Relaxed point defects in BaLaAlO4 (P212121)

Each is one defect in a periodic cell, named by the atoms that it adds and removes. Nearby atoms may have rearranged, and its site needn't be the most stable one. Unless it was free, the lattice is the bulk crystal's, which may come from another functional.

One interstitial He atom (Al4Ba4HeLa4O16), relaxed in r2SCAN with the lattice free:
29
Lattice="-0.0077 -7.3217 0.006 0.0182 0.0079 -9.9325 5.8175 -0.0018 9.9217" pbc="T T T"
O 1.383 -4.07 -6.846
Al 0.083 -3.429 -5.829
Ba 0.049 -6.714 -5.743
O 0.739 -1.845 -5.443
Ba 2.953 -4.127 -4.328
Al 3.025 -0.178 -4.148
O 1.521 -0.004 -3.231
He 2.689 -5.538 -2.394
La 0.024 -5.481 -1.97
O 1.46 -3.226 -1.868
O 4.257 -3.607 -1.741
Al 2.756 -3.806 -0.813
Ba 2.804 -0.542 -0.765
O 2.078 -5.358 -0.282
O 5.03 -5.499 0.419
O 2.871 -2.875 0.688
Al 5.69 -7.08 0.83
Ba 5.735 -3.048 0.767
O 1.356 -0.039 1.744
O 4.398 -0.38 1.857
La 2.971 -5.434 1.975
La 2.791 -1.741 2.949
O 4.402 -3.676 3.187
O 2.886 -6.622 4.26
O 3.657 -1.757 5.35
O 5.801 -4.289 5.646
O 4.334 -6.919 6.802
La 5.714 -1.835 6.916
O 5.778 -0.627 9.21
